Relaxed structures from a DFT study of Sb substituting for Si at the (131) twin boundary in C54 TiSi2

They can include metastable forms and reference structures, such as a clean host or a free molecule. Learned potentials proposed many of the starting structures, and made any amorphous part.

A periodic cell (SbSi95Ti48), relaxed in r2SCAN with the first 24 atoms held:
144
Lattice="6.2638 7.4844 0 -3.5063 7.4844 0 0 0 27.4326" pbc="T T T"
Ti 1.402 2.964 0.413
Si 0.336 5.353 0.404
Si -0.906 8.06 0.448
Si 3.979 8.061 0.448
Ti 2.78 10.448 0.413
Si 1.715 12.837 0.404
Si 0.205 0.773 0.925
Si 1.583 8.257 0.925
Ti -2.142 5.871 0.962
Ti 2.743 5.87 0.962
Si -1.057 3.393 1.124
Si 0.322 10.877 1.124
Si 1.327 4.375 25.55
Ti 0.109 6.912 25.626
Ti 4.994 6.912 25.626
Si 2.706 11.86 25.55
Si -0.995 9.371 25.68
Si 3.89 9.371 25.68
Si -2.344 6.435 25.895
Si 2.541 6.435 25.895
Si 0.037 1.687 26.008
Si 1.417 9.171 26.008
Ti -1.098 4.062 26.09
Ti 0.281 11.545 26.09
Ti 0.251 6.973 2.617
Ti 5.137 6.974 2.618
Si 1.453 4.502 2.724
Si -0.922 9.431 2.66
Si 3.964 9.432 2.661
Si 2.832 11.986 2.725
Ti 0.152 2.378 3.221
Si -0.995 4.833 3.218
Si 3.89 4.834 3.216
Ti 1.53 9.862 3.218
Si -2.196 7.37 3.283
Si 2.689 7.37 3.279
Si 1.431 5.995 4.945
Ti 2.606 3.519 4.968
Si 0.277 8.522 4.988
Si 5.164 8.525 4.995
Ti 3.986 11.007 4.975
Si 2.811 13.483 4.952
Si 0.167 3.908 5.547
Ti -1.012 6.39 5.516
Ti 3.873 6.389 5.508
Si -2.168 8.861 5.486
Si 2.717 8.86 5.477
Si 1.543 11.392 5.541
Si -1.1 2.513 7.191
Ti -3.432 7.524 7.241
Ti 1.45 7.518 7.229
Si 0.274 9.987 7.182
Si 2.614 5.046 7.259
Si -2.268 5.053 7.276
Ti 1.34 2.909 7.805
Si 0.17 5.395 7.773
Si -0.99 7.913 7.839
Si 3.89 7.913 7.816
Ti 2.716 10.396 7.789
Si 1.547 12.882 7.762
Si 0.061 1.563 9.528
Ti -1.099 4.05 9.494
Si -2.258 6.525 9.504
Si 2.62 6.513 9.465
Si 1.428 9.038 9.502
Ti 0.275 11.511 9.464
Si -1.009 9.398 10.044
Si 3.875 9.417 9.995
Si 1.35 4.433 10.095
Ti 0.181 6.906 10.144
Ti 5.058 6.914 10.123
Si 2.72 11.912 10.084
Si 0.078 3.153 11.795
Si 3.774 5.486 11.758
Ti 2.684 8.062 11.751
Si 1.451 10.577 11.755
Si -1.117 5.597 11.94
Ti -2.199 8.069 11.863
Si 5.146 8.605 12.141
Si 0.27 8.544 12.233
Si 1.352 5.818 12.301
Si 2.727 13.297 12.277
Ti 2.498 3.417 12.374
Ti 3.867 10.914 12.354
Si 1.032 2.095 14.095
Ti -0.029 4.502 14.122
Si -1.271 6.924 14.119
Sb 3.557 6.905 14.111
Si 2.367 9.595 14.054
Ti 1.359 11.967 14.103
Ti -0.018 9.082 14.745
Ti 4.916 9.129 14.712
Si 2.635 14.121 14.695
Si 0.997 6.661 14.84
Si 3.805 11.544 14.847
Si 2.423 4.045 14.87
Si -1.213 5.52 16.398
Ti -2.393 7.993 16.372
Ti 2.469 7.991 16.417
Si -0.07 2.975 16.476
Si 3.67 5.461 16.52
Si 1.305 10.45 16.478
Ti 1.22 5.095 16.995
Si 4.941 7.589 17.04
Si -1.134 10.128 16.983
Si 3.751 10.131 16.957
Ti 2.607 12.582 16.971
Si 0.035 7.596 17.086
Si -0.055 1.488 18.704
Ti -1.23 3.961 18.721
Si 1.326 8.977 18.721
Ti 0.15 11.434 18.748
Si -2.409 6.441 18.753
Si 2.475 6.439 18.775
Si 4.927 6.105 19.248
Si 1.209 3.576 19.318
Si 0.038 6.105 19.258
Ti -1.119 8.58 19.289
Ti 3.772 8.579 19.279
Si 2.597 11.062 19.308
Si 3.873 12.467 20.947
Si 2.491 4.98 20.957
Ti 1.316 7.452 21.005
Ti 6.202 7.453 20.997
Si 0.153 9.924 21.04
Si 5.038 9.927 21.028
Si 1.221 2.098 21.539
Si 2.603 9.582 21.533
Ti 0.053 4.582 21.57
Si -1.124 7.059 21.605
Si 3.763 7.061 21.602
Ti 1.434 12.067 21.564
Ti 2.498 3.453 23.26
Si 1.346 5.941 23.291
Si 0.151 8.456 23.263
Si 5.037 8.458 23.258
Ti 3.877 10.939 23.255
Si 2.724 13.426 23.287
Si 0.051 3.068 23.846
Si -1.086 5.584 23.783
Si 3.8 5.584 23.781
Si 1.432 10.553 23.844
Ti -2.286 8.082 23.875
Ti 2.601 8.082 23.874

A periodic cell (SbSi95Ti48), relaxed in r2SCAN with the first 24 atoms held:
144
Lattice="6.2638 7.4844 0 -3.5063 7.4844 0 0 0 27.4326" pbc="T T T"
Ti 1.402 2.964 0.413
Si 0.336 5.353 0.404
Si -0.906 8.06 0.448
Si 3.979 8.061 0.448
Ti 2.78 10.448 0.413
Si 1.715 12.837 0.404
Si 0.205 0.773 0.925
Si 1.583 8.257 0.925
Ti -2.142 5.871 0.962
Ti 2.743 5.87 0.962
Si -1.057 3.393 1.124
Si 0.322 10.877 1.124
Si 1.327 4.375 25.55
Ti 0.109 6.912 25.626
Ti 4.994 6.912 25.626
Si 2.706 11.86 25.55
Si -0.995 9.371 25.68
Si 3.89 9.371 25.68
Si -2.344 6.435 25.895
Si 2.541 6.435 25.895
Si 0.037 1.687 26.008
Si 1.417 9.171 26.008
Ti -1.098 4.062 26.09
Ti 0.281 11.545 26.09
Ti 0.253 6.975 2.618
Ti 5.137 6.974 2.617
Si 1.455 4.503 2.726
Si -0.92 9.433 2.662
Si 3.964 9.432 2.661
Si 2.832 11.987 2.724
Ti 0.153 2.379 3.217
Si -0.993 4.835 3.215
Si 3.891 4.835 3.219
Ti 1.532 9.863 3.22
Si -2.195 7.371 3.279
Si 2.691 7.371 3.282
Si 2.811 13.481 4.945
Ti 2.611 3.525 4.977
Si 1.435 6.001 4.952
Si 0.282 8.526 4.995
Si 5.165 8.524 4.989
Ti 3.987 11.006 4.968
Si 0.167 3.91 5.539
Ti -1.01 6.391 5.505
Ti 3.876 6.392 5.516
Si -2.164 8.862 5.477
Si 2.72 8.864 5.486
Si 1.549 11.395 5.55
Si -1.101 2.507 7.18
Ti -3.431 7.521 7.229
Ti 1.458 7.527 7.241
Si 0.283 9.997 7.195
Si -2.269 5.049 7.259
Si 2.621 5.059 7.277
Ti 1.343 2.916 7.782
Si 0.172 5.403 7.758
Si -0.992 7.912 7.817
Si 3.9 7.918 7.835
Ti 2.723 10.396 7.805
Si 1.554 12.881 7.776
Si 0.06 1.558 9.496
Ti -1.103 4.043 9.465
Si -2.259 6.504 9.464
Si 2.634 6.546 9.508
Si 1.443 9.047 9.53
Ti 0.284 11.536 9.499
Si -0.999 9.419 10.005
Si 3.875 9.404 10.04
Si 1.352 4.459 10.055
Ti 0.172 6.915 10.136
Ti 5.077 6.913 10.15
Si 2.731 11.915 10.106
Si 0.045 3.164 11.651
Ti -2.183 8.012 11.718
Si 1.454 10.611 11.794
Si -1.114 5.588 11.928
Si 3.781 5.604 11.941
Ti 2.694 8.068 11.874
Si 0.257 8.563 12.198
Si 5.153 8.572 12.214
Ti 2.498 3.446 12.333
Si 1.361 5.817 12.279
Si 2.747 13.305 12.319
Ti 3.878 10.901 12.379
Sb 0.968 1.961 14.042
Ti -0.037 4.524 14.109
Si 2.376 9.593 14.091
Ti 1.352 11.991 14.119
Si -1.249 6.862 14.152
Si 3.621 6.878 14.154
Si 1.156 6.688 14.665
Ti 0.033 9.067 14.747
Si 2.458 4.15 14.844
Ti 4.766 9.056 14.787
Si 2.503 14.134 14.757
Si 3.796 11.533 14.866
Si -1.218 5.517 16.399
Si 3.678 5.521 16.429
Ti -2.397 7.956 16.42
Ti 2.482 7.987 16.36
Si 1.284 10.469 16.474
Si -0.139 2.973 16.55
Ti 1.219 5.092 16.965
Si 0.058 7.574 17.046
Si -1.15 10.135 16.963
Si 3.706 10.135 16.998
Ti 2.599 12.583 16.988
Si 4.926 7.585 17.067
Si -0.061 1.482 18.725
Ti -1.239 3.958 18.74
Si 2.473 6.437 18.748
Si 1.322 8.972 18.706
Ti 0.142 11.439 18.727
Si -2.407 6.433 18.766
Si 0.041 6.103 19.245
Si 1.208 3.576 19.311
Si 4.922 6.101 19.257
Ti -1.117 8.578 19.274
Ti 3.761 8.573 19.291
Si 2.582 11.06 19.32
Si 2.491 4.981 20.947
Ti 6.198 7.449 21.005
Ti 1.315 7.451 20.998
Si 0.15 9.924 21.029
Si 5.035 9.923 21.037
Si 3.868 12.465 20.956
Si 1.22 2.095 21.536
Si 2.597 9.58 21.539
Ti 0.052 4.581 21.566
Si -1.124 7.061 21.597
Si 3.758 7.058 21.603
Ti 1.429 12.065 21.571
Ti 2.497 3.454 23.254
Si 1.344 5.941 23.287
Si 0.15 8.455 23.259
Si 5.035 8.455 23.262
Ti 3.875 10.938 23.258
Si 2.723 13.424 23.291
Si 0.052 3.068 23.845
Si -1.086 5.584 23.781
Si 3.798 5.584 23.783
Si 1.429 10.551 23.846
Ti -2.286 8.081 23.875
Ti 2.598 8.081 23.876

A periodic cell (SbSi95Ti48), relaxed in r2SCAN with the first 24 atoms held:
144
Lattice="6.2638 7.4844 0 -3.5063 7.4844 0 0 0 27.4326" pbc="T T T"
Ti 1.402 2.964 0.413
Si 0.336 5.353 0.404
Si -0.906 8.06 0.448
Si 3.979 8.061 0.448
Ti 2.78 10.448 0.413
Si 1.715 12.837 0.404
Si 0.205 0.773 0.925
Si 1.583 8.257 0.925
Ti -2.142 5.871 0.962
Ti 2.743 5.87 0.962
Si -1.057 3.393 1.124
Si 0.322 10.877 1.124
Si 1.327 4.375 25.55
Ti 0.109 6.912 25.626
Ti 4.994 6.912 25.626
Si 2.706 11.86 25.55
Si -0.995 9.371 25.68
Si 3.89 9.371 25.68
Si -2.344 6.435 25.895
Si 2.541 6.435 25.895
Si 0.037 1.687 26.008
Si 1.417 9.171 26.008
Ti -1.098 4.062 26.09
Ti 0.281 11.545 26.09
Ti 0.258 6.975 2.618
Ti 5.142 6.976 2.619
Si 1.458 4.503 2.726
Si -0.916 9.433 2.661
Si 3.968 9.433 2.662
Si 2.837 11.989 2.726
Ti 0.157 2.379 3.216
Si -0.989 4.836 3.214
Si 3.896 4.837 3.216
Ti 1.536 9.865 3.218
Si -2.189 7.371 3.277
Si 2.696 7.372 3.28
Si 1.444 6.002 4.947
Si 2.822 13.487 4.948
Ti 2.62 3.526 4.974
Si 0.291 8.526 4.991
Si 5.174 8.529 4.991
Ti 3.997 11.012 4.973
Si 0.177 3.913 5.538
Ti -1 6.394 5.509
Ti 3.885 6.396 5.512
Si -2.155 8.865 5.475
Si 2.73 8.868 5.483
Si 1.557 11.399 5.543
Si -1.085 2.519 7.19
Ti -3.417 7.532 7.233
Ti 1.471 7.527 7.234
Si 0.301 9.999 7.189
Si -2.254 5.06 7.268
Si 2.633 5.055 7.27
Ti 1.361 2.908 7.776
Si 0.184 5.401 7.753
Si -0.973 7.92 7.818
Si 3.91 7.925 7.829
Ti 2.739 10.407 7.798
Si 1.565 12.893 7.767
Si 0.093 1.575 9.514
Ti -1.076 4.061 9.489
Si -2.25 6.538 9.478
Si 2.648 6.533 9.475
Si 1.472 9.05 9.516
Ti 0.309 11.538 9.488
Si 1.373 4.392 10.016
Si -0.971 9.41 10.01
Si 3.925 9.429 10.021
Ti 0.179 6.925 10.114
Ti 5.09 6.932 10.142
Si 2.753 11.937 10.091
Si 0.091 3.104 11.752
Ti -2.13 8.069 11.822
Ti 2.788 8.125 11.823
Si 1.489 10.624 11.751
Si 3.926 5.534 11.884
Si -1.198 5.572 11.878
Si 0.319 8.63 12.223
Si 5.221 8.55 12.26
Ti 2.526 3.398 12.366
Sb 1.395 5.882 12.389
Ti 3.886 10.896 12.384
Si 2.761 13.344 12.37
Si 0.957 2.036 14.061
Si 2.328 9.527 14.066
Ti 1.32 11.98 14.123
Ti -0.095 4.462 14.158
Si -1.337 6.896 14.151
Si 3.581 6.921 14.183
Ti -0.077 9.056 14.746
Ti 4.815 9.077 14.746
Si 2.467 14.163 14.742
Si 2.386 3.996 14.878
Si 0.996 6.66 14.927
Si 3.748 11.516 14.872
Si -1.257 5.507 16.404
Si 3.624 5.515 16.379
Ti -2.431 7.972 16.381
Ti 2.459 7.982 16.392
Si -0.118 2.947 16.477
Si 1.259 10.446 16.463
Ti 1.182 5.07 16.997
Si -1.173 10.108 16.984
Si 3.709 10.123 16.978
Ti 2.557 12.575 16.978
Si 0.008 7.588 17.096
Si 4.905 7.577 17.053
Si -0.076 1.479 18.708
Ti -1.253 3.95 18.728
Si 1.304 8.973 18.716
Ti 0.124 11.438 18.726
Si -2.432 6.429 18.755
Si 2.456 6.431 18.754
Si 4.904 6.1 19.249
Si 1.189 3.565 19.318
Si 0.019 6.095 19.259
Ti -1.14 8.569 19.292
Ti 3.746 8.573 19.282
Si 2.568 11.06 19.31
Si 2.477 4.977 20.948
Si 3.856 12.461 20.949
Ti 1.302 7.448 21
Ti 6.187 7.447 20.999
Si 0.138 9.922 21.034
Si 5.023 9.92 21.03
Si 1.207 2.093 21.541
Si 2.587 9.579 21.536
Ti 0.039 4.576 21.57
Si -1.138 7.055 21.605
Si 3.747 7.056 21.601
Ti 1.417 12.063 21.567
Ti 2.49 3.452 23.256
Si 1.338 5.939 23.287
Si 0.143 8.455 23.26
Si 5.028 8.455 23.258
Ti 3.869 10.936 23.255
Si 2.716 13.423 23.287
Si 0.045 3.066 23.847
Si -1.092 5.582 23.784
Si 3.793 5.583 23.782
Si 1.424 10.551 23.846
Ti -2.293 8.08 23.877
Ti 2.593 8.08 23.875

A periodic cell (SbSi95Ti48), relaxed in r2SCAN with the first 24 atoms held:
144
Lattice="6.2638 7.4844 0 -3.5063 7.4844 0 0 0 27.4326" pbc="T T T"
Ti 1.402 2.964 0.413
Si 0.336 5.353 0.404
Si -0.906 8.06 0.448
Si 3.979 8.061 0.448
Ti 2.78 10.448 0.413
Si 1.715 12.837 0.404
Si 0.205 0.773 0.925
Si 1.583 8.257 0.925
Ti -2.142 5.871 0.962
Ti 2.743 5.87 0.962
Si -1.057 3.393 1.124
Si 0.322 10.877 1.124
Si 1.327 4.375 25.55
Ti 0.109 6.912 25.626
Ti 4.994 6.912 25.626
Si 2.706 11.86 25.55
Si -0.995 9.371 25.68
Si 3.89 9.371 25.68
Si -2.344 6.435 25.895
Si 2.541 6.435 25.895
Si 0.037 1.687 26.008
Si 1.417 9.171 26.008
Ti -1.098 4.062 26.09
Ti 0.281 11.545 26.09
Ti 0.247 6.97 2.617
Ti 5.133 6.97 2.617
Si 1.448 4.498 2.724
Si -0.926 9.428 2.66
Si 3.96 9.428 2.66
Si 2.828 11.982 2.725
Ti 0.147 2.373 3.224
Si -1 4.829 3.222
Si 3.885 4.829 3.219
Ti 1.525 9.857 3.221
Si -2.2 7.366 3.286
Si 2.684 7.364 3.282
Si 1.42 5.989 4.949
Ti 2.597 3.513 4.972
Si 0.267 8.517 4.994
Si 5.154 8.515 4.997
Ti 3.978 10.997 4.976
Si 2.802 13.474 4.952
Ti -1.022 6.382 5.522
Ti 3.862 6.378 5.513
Si 2.707 8.847 5.48
Si -2.179 8.853 5.493
Si 1.534 11.381 5.544
Si 0.157 3.9 5.553
Si -1.113 2.496 7.193
Ti -3.445 7.509 7.247
Ti 1.436 7.51 7.238
Si 0.257 9.98 7.188
Si -2.284 5.037 7.275
Si 2.598 5.038 7.269
Ti 1.324 2.9 7.816
Si 0.155 5.385 7.781
Si -1.004 7.906 7.846
Si 3.876 7.897 7.827
Ti 2.701 10.374 7.787
Si 1.528 12.864 7.763
Si 0.043 1.543 9.534
Ti -1.111 4.031 9.498
Si -2.27 6.51 9.498
Si 2.602 6.503 9.493
Si 1.411 9.026 9.514
Ti 0.252 11.508 9.487
Si 3.851 9.392 10.002
Si 2.703 11.862 10.031
Si 1.331 4.422 10.107
Ti 0.163 6.894 10.147
Ti 5.038 6.891 10.119
Si -1.034 9.384 10.054
Si 0.063 3.136 11.812
Ti 2.671 8.056 11.81
Si 1.428 10.582 11.756
Si 3.744 5.595 11.927
Ti -2.223 8.043 11.892
Si -1.12 5.591 11.955
Si 5.109 8.592 12.123
Si 2.71 13.196 12.093
Si 0.244 8.546 12.223
Si 1.348 5.813 12.296
Ti 2.486 3.423 12.373
Ti 3.847 10.903 12.351
Si 2.367 9.538 14.048
Si 1.024 2.146 14.118
Ti -0.038 4.511 14.128
Si -1.085 6.917 14.116
Si 3.477 6.946 14.109
Ti 1.308 11.939 14.079
Sb 2.584 14.214 14.539
Ti -0.012 9.099 14.738
Ti 4.847 9.12 14.684
Si 1.172 6.644 14.775
Si 2.415 4.081 14.856
Si 3.789 11.49 14.852
Si -1.207 5.523 16.385
Si 3.674 5.54 16.394
Ti -2.351 8.024 16.413
Ti 2.505 8.001 16.378
Si -0.077 2.977 16.468
Si 1.307 10.466 16.463
Ti 1.228 5.104 16.986
Si 3.751 10.14 16.974
Si -1.125 10.155 16.976
Ti 2.606 12.586 16.981
Si 0.074 7.595 17.052
Si 4.941 7.623 17.093
Si -0.041 1.514 18.724
Ti -1.222 3.973 18.722
Si 1.336 8.985 18.706
Ti 0.163 11.46 18.722
Si -2.394 6.448 18.753
Si 2.49 6.452 18.753
Si 0.052 6.117 19.248
Si 1.224 3.596 19.311
Si 4.939 6.115 19.25
Ti -1.107 8.59 19.274
Ti 3.779 8.591 19.282
Si 2.602 11.07 19.311
Si 3.881 12.474 20.948
Si 2.502 4.991 20.95
Ti 1.325 7.461 20.999
Ti 6.21 7.461 21
Si 0.16 9.935 21.028
Si 5.045 9.937 21.034
Si 1.23 2.106 21.532
Si 2.607 9.59 21.534
Ti 0.063 4.591 21.564
Si -1.115 7.068 21.597
Si 3.769 7.069 21.598
Ti 1.441 12.075 21.563
Ti 2.502 3.459 23.255
Si 1.35 5.947 23.287
Si 0.155 8.463 23.256
Si 5.04 8.462 23.259
Ti 3.88 10.944 23.256
Si 2.729 13.431 23.287
Si 0.056 3.072 23.843
Si -1.082 5.588 23.78
Si 3.804 5.587 23.78
Si 1.435 10.556 23.843
Ti -2.281 8.085 23.873
Ti 2.604 8.085 23.874

A periodic cell (SbSi95Ti48), relaxed in r2SCAN with the first 24 atoms held:
144
Lattice="6.2638 7.4844 0 -3.5063 7.4844 0 0 0 27.4326" pbc="T T T"
Ti 1.402 2.964 0.413
Si 0.336 5.353 0.404
Si -0.906 8.06 0.448
Si 3.979 8.061 0.448
Ti 2.78 10.448 0.413
Si 1.715 12.837 0.404
Si 0.205 0.773 0.925
Si 1.583 8.257 0.925
Ti -2.142 5.871 0.962
Ti 2.743 5.87 0.962
Si -1.057 3.393 1.124
Si 0.322 10.877 1.124
Si 1.327 4.375 25.55
Ti 0.109 6.912 25.626
Ti 4.994 6.912 25.626
Si 2.706 11.86 25.55
Si -0.995 9.371 25.68
Si 3.89 9.371 25.68
Si -2.344 6.435 25.895
Si 2.541 6.435 25.895
Si 0.037 1.687 26.008
Si 1.417 9.171 26.008
Ti -1.098 4.062 26.09
Ti 0.281 11.545 26.09
Ti 0.243 6.967 2.617
Ti 5.128 6.968 2.617
Si 1.445 4.495 2.724
Si -0.93 9.426 2.66
Si 3.955 9.426 2.66
Si 2.823 11.98 2.724
Ti 0.142 2.369 3.225
Si -1.006 4.825 3.224
Si 3.879 4.825 3.225
Ti 1.521 9.854 3.226
Si -2.206 7.361 3.287
Si 2.68 7.362 3.288
Ti 2.589 3.506 4.977
Si 1.412 5.982 4.954
Si 0.258 8.51 4.998
Si 5.142 8.511 4.997
Ti 3.967 10.991 4.976
Si 2.79 13.467 4.954
Ti -1.032 6.372 5.521
Ti 3.852 6.373 5.524
Si -2.189 8.843 5.49
Si 2.695 8.844 5.494
Si 0.146 3.89 5.553
Si 1.526 11.376 5.556
Si -1.134 2.486 7.195
Ti -3.463 7.5 7.247
Ti 1.424 7.499 7.248
Si 0.247 9.97 7.195
Si -2.3 5.027 7.276
Si 2.586 5.025 7.278
Ti 1.306 2.882 7.807
Si 0.137 5.367 7.774
Si -1.022 7.891 7.841
Si 3.864 7.893 7.847
Ti 2.686 10.37 7.815
Si 1.517 12.854 7.781
Si 0.015 1.528 9.535
Ti -1.138 4.014 9.502
Si -2.296 6.494 9.504
Si 2.593 6.494 9.504
Si 1.396 9.011 9.536
Ti 0.245 11.498 9.507
Si -1.061 9.367 10.025
Si 3.827 9.366 10.038
Si 1.309 4.39 10.075
Ti 0.141 6.872 10.111
Ti 5.028 6.875 10.123
Si 2.689 11.887 10.096
Si 0.039 3.093 11.808
Si 1.424 10.577 11.822
Si -1.144 5.598 11.928
Si 3.751 5.589 11.93
Ti 2.624 8.039 11.897
Ti -2.259 8.052 11.885
Si 0.189 8.519 12.125
Si 1.327 5.767 12.199
Si 5.078 8.519 12.162
Ti 2.467 3.421 12.336
Ti 3.853 10.903 12.337
Si 2.713 13.275 12.255
Si 1.041 2.153 14.091
Ti -0.027 4.537 14.09
Si -1.212 6.91 14.136
Si 3.71 6.903 14.128
Si 2.437 9.622 14.094
Ti 1.353 12.005 14.1
Si 1.242 6.781 14.43
Ti 0.023 9.138 14.612
Si 2.573 14.183 14.608
Ti 4.913 9.097 14.667
Si 2.427 4.128 14.796
Si 3.795 11.565 14.785
Si -1.23 5.417 16.326
Ti -2.419 8.021 16.297
Ti 2.583 8.013 16.272
Si -0.08 2.982 16.434
Si 3.688 5.55 16.357
Si 1.315 10.49 16.424
Ti 1.244 5.091 16.949
Si -1.163 10.216 16.914
Si 3.759 10.152 16.945
Ti 2.615 12.603 16.941
Sb 0.093 7.613 17.005
Si 4.968 7.599 17.011
Si -0.026 1.503 18.674
Ti -1.205 3.975 18.698
Si 2.512 6.446 18.746
Si -2.392 6.451 18.742
Ti 0.168 11.468 18.7
Si 1.383 9.09 18.831
Si 4.947 6.131 19.223
Si 1.236 3.579 19.305
Si 0.064 6.06 19.329
Ti -1.097 8.606 19.296
Ti 3.801 8.598 19.253
Si 2.629 11.136 19.289
Si 2.51 4.995 20.937
Si 3.899 12.485 20.95
Ti 1.333 7.468 20.996
Ti 6.219 7.465 20.983
Si 5.051 9.939 21.014
Si 0.159 9.951 21.052
Si 1.229 2.11 21.532
Si 2.617 9.599 21.521
Ti 0.073 4.584 21.574
Si -1.109 7.076 21.608
Si 3.779 7.074 21.586
Ti 1.453 12.086 21.556
Ti 3.885 10.947 23.246
Ti 2.504 3.465 23.253
Si 1.355 5.953 23.287
Si 0.161 8.467 23.262
Si 5.047 8.465 23.25
Si 2.732 13.436 23.285
Si 0.059 3.071 23.845
Si -1.078 5.588 23.781
Si 3.808 5.593 23.775
Si 1.44 10.563 23.842
Ti -2.277 8.087 23.873
Ti 2.609 8.089 23.868

A periodic cell (SbSi95Ti48), relaxed in r2SCAN with the first 24 atoms held:
144
Lattice="6.2638 7.4844 0 -3.5063 7.4844 0 0 0 27.4326" pbc="T T T"
Ti 1.402 2.964 0.413
Si 0.336 5.353 0.404
Si -0.906 8.06 0.448
Si 3.979 8.061 0.448
Ti 2.78 10.448 0.413
Si 1.715 12.837 0.404
Si 0.205 0.773 0.925
Si 1.583 8.257 0.925
Ti -2.142 5.871 0.962
Ti 2.743 5.87 0.962
Si -1.057 3.393 1.124
Si 0.322 10.877 1.124
Si 1.327 4.375 25.55
Ti 0.109 6.912 25.626
Ti 4.994 6.912 25.626
Si 2.706 11.86 25.55
Si -0.995 9.371 25.68
Si 3.89 9.371 25.68
Si -2.344 6.435 25.895
Si 2.541 6.435 25.895
Si 0.037 1.687 26.008
Si 1.417 9.171 26.008
Ti -1.098 4.062 26.09
Ti 0.281 11.545 26.09
Ti 0.25 6.971 2.618
Ti 5.136 6.972 2.618
Si 1.452 4.499 2.725
Si -0.923 9.43 2.661
Si 3.962 9.43 2.662
Si 2.831 11.984 2.725
Ti 0.15 2.375 3.222
Si -0.996 4.831 3.22
Si 3.889 4.831 3.219
Ti 1.529 9.859 3.221
Si -2.197 7.367 3.284
Si 2.688 7.367 3.283
Ti 2.605 3.517 4.974
Si 1.428 5.992 4.951
Si 0.275 8.52 4.995
Si 5.16 8.52 4.997
Ti 3.984 11.002 4.977
Si 2.808 13.478 4.953
Ti -1.015 6.385 5.518
Ti 3.869 6.384 5.515
Si -2.171 8.856 5.488
Si 2.714 8.856 5.485
Si 1.542 11.387 5.547
Si 0.164 3.903 5.55
Si -1.106 2.502 7.193
Ti -3.437 7.516 7.244
Ti 1.447 7.514 7.239
Si 0.271 9.984 7.189
Si -2.273 5.044 7.277
Si 2.61 5.041 7.271
Ti 1.334 2.902 7.806
Si 0.166 5.387 7.775
Si -0.995 7.907 7.839
Si 3.887 7.905 7.832
Ti 2.712 10.387 7.798
Si 1.543 12.873 7.771
Si 0.052 1.548 9.529
Ti -1.105 4.037 9.497
Si -2.263 6.519 9.504
Si 2.62 6.509 9.491
Si 1.428 9.032 9.519
Ti 0.271 11.516 9.489
Si -1.02 9.39 10.032
Si 3.869 9.399 10.017
Si 1.342 4.422 10.096
Ti 0.175 6.895 10.133
Ti 5.056 6.897 10.129
Si 2.719 11.91 10.082
Si 0.066 3.12 11.79
Ti 2.689 8.042 11.81
Si 1.442 10.611 11.756
Si -1.117 5.595 11.93
Si 3.765 5.588 11.92
Ti -2.2 8.061 11.871
Si 0.263 8.547 12.172
Si 5.135 8.551 12.168
Si 1.356 5.808 12.282
Ti 3.866 10.911 12.343
Si 2.734 13.295 12.271
Ti 2.49 3.419 12.356
Si 2.376 9.528 13.963
Si 1.002 2.111 14.077
Ti -0.034 4.512 14.099
Si -1.255 6.881 14.134
Si 3.62 6.922 14.112
Ti 1.345 12.005 14.076
Si 2.52 14.198 14.627
Si 1.146 6.694 14.665
Ti -0.06 9.057 14.653
Ti 4.867 9.091 14.677
Si 2.405 4.078 14.832
Si 3.798 11.544 14.819
Si 3.658 5.617 16.337
Ti -2.39 7.983 16.331
Ti 2.517 7.973 16.348
Si -0.081 3.016 16.391
Si -1.2 5.529 16.357
Sb 1.292 10.452 16.457
Si 2.222 2.657 17.02
Ti 1.228 5.116 16.959
Si 0.056 7.573 17.033
Si 4.963 7.604 17.031
Si 3.882 10.087 16.965
Ti 2.637 12.649 16.951
Si -0.046 1.503 18.696
Ti -1.226 3.977 18.713
Si -2.388 6.456 18.743
Ti 0.13 11.453 18.749
Si 2.491 6.439 18.754
Si 1.332 8.918 18.798
Si 0.053 6.12 19.24
Si 4.938 6.114 19.23
Si 1.2 3.593 19.328
Ti -1.113 8.592 19.272
Ti 3.783 8.587 19.267
Si 2.599 11.07 19.323
Si 3.874 12.48 20.941
Si 2.496 4.993 20.954
Ti 1.319 7.445 21.014
Ti 6.204 7.462 20.987
Si 0.149 9.927 21.045
Si 5.037 9.936 21.025
Si 1.221 2.104 21.533
Si 2.602 9.583 21.531
Ti 0.054 4.591 21.564
Si -1.125 7.071 21.596
Si 3.769 7.068 21.594
Ti 1.436 12.072 21.559
Ti 2.498 3.456 23.256
Si 1.346 5.941 23.294
Si 0.151 8.459 23.263
Si 5.038 8.461 23.256
Ti 3.877 10.943 23.25
Si 2.725 13.43 23.282
Si 0.052 3.071 23.844
Si -1.087 5.588 23.781
Si 3.801 5.585 23.779
Si 1.433 10.556 23.844
Ti -2.286 8.084 23.874
Ti 2.602 8.083 23.872
